Relaxed surfaces of B3N3Te6Y2Sb2 (P3)

Miller indices refer to the conventional cell with roughly a = 4.3 Å, c = 24.6 Å. A slab's termination, or an adsorbate's site, needn't be the most stable one. Unless it was free, the lattice is the bulk crystal's, which may come from another functional.

A (0001) slab (3 B, 3 N, 2 Sb, 6 Te and 2 Y atoms), relaxed in r2SCAN+rVV10 with the first 6 atoms held:
16
Lattice="4.3259 0 0 -2.163 3.7464 0 0 0 36.5698" pbc="T T F"
Y 0 2.498 12.833
Te 2.163 1.249 14.813
Sb 0 0 16.867
Te 0 2.498 18.494
Te 2.163 1.249 21.645
Y 0 0 23.267
N 2.884 0 7.648
N 0.721 1.249 7.648
N -1.442 2.497 7.648
B 1.442 0 7.651
B -0.721 1.249 7.651
B 1.442 2.498 7.651
Te 0 0 11.234
Te 0 2.498 25.254
Sb 2.163 1.249 27.288
Te 0 0 28.91
